Relaxed structures from a DFT study of RuOF2 adsorbed on Ru(0001)

They can include metastable forms and reference structures, such as a clean host or a free molecule. Learned potentials proposed many of the starting structures, and made any amorphous part.

A slab (F2ORu65), relaxed in rev-vdW-DF2 with the first 32 atoms held:
68
Lattice="10.8425 0 0 -5.4212 9.3898 0 0 0 22.5" pbc="T T F"
Ru 0 1.565 6
Ru 2.711 1.565 6
Ru 5.421 1.565 6
Ru 8.132 1.565 6
Ru -1.355 3.912 6
Ru 1.355 3.912 6
Ru 4.066 3.912 6
Ru 6.777 3.912 6
Ru -2.711 6.26 6
Ru 0 6.26 6
Ru 2.711 6.26 6
Ru 5.421 6.26 6
Ru -4.066 8.607 6
Ru -1.355 8.607 6
Ru 1.355 8.607 6
Ru 4.066 8.607 6
Ru 1.355 0.783 8.138
Ru 4.066 0.783 8.138
Ru 6.777 0.783 8.138
Ru 9.487 0.783 8.138
Ru 0 3.13 8.138
Ru 2.711 3.13 8.138
Ru 5.421 3.13 8.138
Ru 8.132 3.13 8.138
Ru -1.355 5.477 8.138
Ru 1.355 5.477 8.138
Ru 4.066 5.477 8.138
Ru 6.777 5.477 8.138
Ru -2.711 7.825 8.138
Ru 0 7.825 8.138
Ru 2.711 7.825 8.138
Ru 5.421 7.825 8.138
Ru 0.006 1.553 10.268
Ru 2.707 1.561 10.254
Ru 5.429 1.561 10.267
Ru 8.146 1.564 10.255
Ru -1.347 3.914 10.277
Ru 1.358 3.913 10.277
Ru 4.082 3.904 10.272
Ru 6.77 3.906 10.273
Ru 0.005 6.242 10.272
Ru -2.705 6.253 10.273
Ru 2.717 6.254 10.274
Ru 5.426 6.253 10.268
Ru -4.057 8.605 10.271
Ru -1.352 8.602 10.274
Ru 1.359 8.603 10.274
Ru 4.066 8.604 10.271
Ru 1.368 0.781 12.333
Ru 9.48 0.781 12.33
Ru 0.001 3.115 12.326
Ru 2.68 3.151 12.324
Ru 8.168 3.156 12.325
Ru -1.361 5.46 12.328
Ru 1.367 5.461 12.326
Ru 4.062 5.485 12.332
Ru 6.787 5.486 12.332
Ru -2.742 7.816 12.331
Ru 2.74 7.821 12.33
Ru 5.422 7.822 12.33
Ru 3.954 0.722 12.383
Ru 6.891 0.726 12.383
Ru 5.423 3.177 12.406
Ru -0.001 7.816 12.365
Ru 5.426 1.128 14.234
O 5.43 2.991 14.321
F 0.003 8.33 14.36
F 5.437 0.867 16.099

A slab (F2ORu65), relaxed in rev-vdW-DF2 with the first 32 atoms held:
68
Lattice="10.8425 0 0 -5.4212 9.3898 0 0 0 22.5" pbc="T T F"
Ru 0 1.565 6
Ru 2.711 1.565 6
Ru 5.421 1.565 6
Ru 8.132 1.565 6
Ru -1.355 3.912 6
Ru 1.355 3.912 6
Ru 4.066 3.912 6
Ru 6.777 3.912 6
Ru -2.711 6.26 6
Ru 0 6.26 6
Ru 2.711 6.26 6
Ru 5.421 6.26 6
Ru -4.066 8.607 6
Ru -1.355 8.607 6
Ru 1.355 8.607 6
Ru 4.066 8.607 6
Ru 1.355 0.783 8.138
Ru 4.066 0.783 8.138
Ru 6.777 0.783 8.138
Ru 9.487 0.783 8.138
Ru 0 3.13 8.138
Ru 2.711 3.13 8.138
Ru 5.421 3.13 8.138
Ru 8.132 3.13 8.138
Ru -1.355 5.477 8.138
Ru 1.355 5.477 8.138
Ru 4.066 5.477 8.138
Ru 6.777 5.477 8.138
Ru -2.711 7.825 8.138
Ru 0 7.825 8.138
Ru 2.711 7.825 8.138
Ru 5.421 7.825 8.138
Ru -0.004 1.565 10.284
Ru 2.724 1.573 10.261
Ru 5.429 1.558 10.267
Ru 8.134 1.572 10.262
Ru -1.344 3.901 10.29
Ru 1.345 3.901 10.279
Ru 4.078 3.916 10.272
Ru 6.785 3.914 10.277
Ru -2.701 6.257 10.274
Ru 0.002 6.255 10.261
Ru 2.72 6.255 10.277
Ru 5.429 6.252 10.262
Ru -4.062 8.598 10.272
Ru -1.354 8.611 10.265
Ru 1.364 8.605 10.269
Ru 4.075 8.606 10.251
Ru 4.08 0.787 12.332
Ru 6.773 0.783 12.328
Ru 5.432 3.127 12.326
Ru 8.112 3.133 12.331
Ru 2.767 3.175 12.323
Ru -1.357 5.485 12.33
Ru 1.36 5.494 12.318
Ru 4.067 5.468 12.323
Ru 6.771 5.507 12.326
Ru -2.687 7.823 12.334
Ru -0.007 7.824 12.322
Ru 2.682 7.802 12.323
Ru 1.482 0.743 12.381
Ru 9.382 0.729 12.402
Ru 0.006 3.218 12.434
Ru 5.43 7.846 12.401
O 4.678 8.988 13.935
Ru 0.158 1.333 14.205
F 0.652 3.321 14.463
F 0.507 1.034 16.033

A slab (F2ORu65), relaxed in rev-vdW-DF2 with the first 32 atoms held:
68
Lattice="10.8425 0 0 -5.4212 9.3898 0 0 0 22.5" pbc="T T F"
Ru 0 1.565 6
Ru 2.711 1.565 6
Ru 5.421 1.565 6
Ru 8.132 1.565 6
Ru -1.355 3.912 6
Ru 1.355 3.912 6
Ru 4.066 3.912 6
Ru 6.777 3.912 6
Ru -2.711 6.26 6
Ru 0 6.26 6
Ru 2.711 6.26 6
Ru 5.421 6.26 6
Ru -4.066 8.607 6
Ru -1.355 8.607 6
Ru 1.355 8.607 6
Ru 4.066 8.607 6
Ru 1.355 0.783 8.138
Ru 4.066 0.783 8.138
Ru 6.777 0.783 8.138
Ru 9.487 0.783 8.138
Ru 0 3.13 8.138
Ru 2.711 3.13 8.138
Ru 5.421 3.13 8.138
Ru 8.132 3.13 8.138
Ru -1.355 5.477 8.138
Ru 1.355 5.477 8.138
Ru 4.066 5.477 8.138
Ru 6.777 5.477 8.138
Ru -2.711 7.825 8.138
Ru 0 7.825 8.138
Ru 2.711 7.825 8.138
Ru 5.421 7.825 8.138
Ru 0.001 1.558 10.269
Ru 2.69 1.581 10.251
Ru 5.435 1.561 10.265
Ru 8.136 1.576 10.264
Ru -1.34 3.919 10.278
Ru 1.356 3.917 10.282
Ru 4.073 3.903 10.279
Ru 6.782 3.906 10.271
Ru -2.708 6.254 10.264
Ru 0.007 6.26 10.276
Ru 2.708 6.255 10.277
Ru 5.427 6.254 10.269
Ru -4.057 8.608 10.266
Ru -1.347 8.579 10.253
Ru 1.356 8.621 10.272
Ru 4.064 8.606 10.272
Ru 3.906 0.703 12.318
Ru 1.317 0.767 12.328
Ru 9.475 0.788 12.329
Ru -0.017 3.128 12.331
Ru 8.169 3.141 12.328
Ru -1.341 5.504 12.329
Ru 1.36 5.484 12.335
Ru 4.094 5.492 12.328
Ru 6.765 5.45 12.333
Ru -2.734 7.802 12.331
Ru 2.738 7.803 12.329
Ru 5.43 7.824 12.324
Ru 6.831 0.773 12.429
Ru 2.73 3.157 12.383
Ru 5.444 3.212 12.37
Ru 0.018 7.872 12.422
O 0.694 9.159 13.983
Ru 5.003 1.399 14.182
F 3.433 2.876 14.371
F 4.714 1.164 16.024

A slab (F2ORu65), relaxed in rev-vdW-DF2 with the first 32 atoms held:
68
Lattice="10.8425 0 0 -5.4212 9.3898 0 0 0 22.5" pbc="T T F"
Ru 0 1.565 6
Ru 2.711 1.565 6
Ru 5.421 1.565 6
Ru 8.132 1.565 6
Ru -1.355 3.912 6
Ru 1.355 3.912 6
Ru 4.066 3.912 6
Ru 6.777 3.912 6
Ru -2.711 6.26 6
Ru 0 6.26 6
Ru 2.711 6.26 6
Ru 5.421 6.26 6
Ru -4.066 8.607 6
Ru -1.355 8.607 6
Ru 1.355 8.607 6
Ru 4.066 8.607 6
Ru 1.355 0.783 8.138
Ru 4.066 0.783 8.138
Ru 6.777 0.783 8.138
Ru 9.487 0.783 8.138
Ru 0 3.13 8.138
Ru 2.711 3.13 8.138
Ru 5.421 3.13 8.138
Ru 8.132 3.13 8.138
Ru -1.355 5.477 8.138
Ru 1.355 5.477 8.138
Ru 4.066 5.477 8.138
Ru 6.777 5.477 8.138
Ru -2.711 7.825 8.138
Ru 0 7.825 8.138
Ru 2.711 7.825 8.138
Ru 5.421 7.825 8.138
Ru 0.006 1.555 10.268
Ru 2.706 1.571 10.259
Ru 5.439 1.566 10.284
Ru 8.142 1.573 10.265
Ru -1.351 3.917 10.277
Ru 1.356 3.912 10.274
Ru 4.086 3.899 10.279
Ru 6.774 3.903 10.288
Ru -2.708 6.256 10.274
Ru 0.001 6.253 10.261
Ru 2.714 6.255 10.277
Ru 5.431 6.254 10.261
Ru -4.057 8.611 10.265
Ru -1.351 8.595 10.269
Ru 1.355 8.606 10.252
Ru 4.068 8.605 10.27
Ru 1.347 0.783 12.334
Ru 9.497 0.789 12.328
Ru -0.012 3.125 12.327
Ru 8.157 3.137 12.33
Ru 2.659 3.17 12.326
Ru -1.338 5.507 12.329
Ru 1.366 5.468 12.322
Ru 4.066 5.491 12.318
Ru 6.785 5.485 12.331
Ru -2.735 7.819 12.336
Ru 2.732 7.806 12.32
Ru 5.432 7.823 12.322
Ru 3.947 0.736 12.38
Ru 6.883 0.734 12.396
Ru 5.421 3.219 12.435
Ru -0.012 7.848 12.4
O 0.756 8.984 13.929
Ru 5.277 1.335 14.203
F 4.77 3.316 14.467
F 4.974 1.037 16.039

A slab (F2ORu65), relaxed in rev-vdW-DF2 with the first 32 atoms held:
68
Lattice="10.8425 0 0 -5.4212 9.3898 0 0 0 22.5" pbc="T T F"
Ru 0 1.565 6
Ru 2.711 1.565 6
Ru 5.421 1.565 6
Ru 8.132 1.565 6
Ru -1.355 3.912 6
Ru 1.355 3.912 6
Ru 4.066 3.912 6
Ru 6.777 3.912 6
Ru -2.711 6.26 6
Ru 0 6.26 6
Ru 2.711 6.26 6
Ru 5.421 6.26 6
Ru -4.066 8.607 6
Ru -1.355 8.607 6
Ru 1.355 8.607 6
Ru 4.066 8.607 6
Ru 1.355 0.783 8.138
Ru 4.066 0.783 8.138
Ru 6.777 0.783 8.138
Ru 9.487 0.783 8.138
Ru 0 3.13 8.138
Ru 2.711 3.13 8.138
Ru 5.421 3.13 8.138
Ru 8.132 3.13 8.138
Ru -1.355 5.477 8.138
Ru 1.355 5.477 8.138
Ru 4.066 5.477 8.138
Ru 6.777 5.477 8.138
Ru -2.711 7.825 8.138
Ru 0 7.825 8.138
Ru 2.711 7.825 8.138
Ru 5.421 7.825 8.138
Ru 5.431 1.562 10.25
Ru 1.375 3.916 10.246
Ru 6.761 3.923 10.238
Ru 8.135 1.547 10.27
Ru 0.007 1.56 10.279
Ru 2.714 1.561 10.266
Ru -1.347 3.913 10.274
Ru 4.079 3.909 10.271
Ru -2.689 6.252 10.281
Ru -0.011 6.255 10.28
Ru 2.724 6.265 10.28
Ru 5.423 6.264 10.275
Ru -4.059 8.598 10.274
Ru -1.347 8.599 10.268
Ru 1.367 8.6 10.284
Ru 4.073 8.604 10.29
Ru 1.376 0.769 12.33
Ru 4.046 0.764 12.313
Ru 6.732 0.798 12.349
Ru 2.692 3.133 12.318
Ru 5.457 3.104 12.346
Ru 8.047 3.093 12.311
Ru 1.397 5.505 12.325
Ru 4.066 5.464 12.326
Ru 6.749 5.513 12.322
Ru -2.712 7.822 12.332
Ru 0.006 7.817 12.331
Ru 2.712 7.806 12.331
Ru 5.438 7.817 12.333
Ru 9.506 0.772 12.399
Ru 0.17 3.063 12.366
Ru -1.349 5.551 12.463
F 6.089 1.958 14.069
Ru -1.348 3.418 14.153
O -1.36 5.246 14.401
F 9.463 1.418 14.553
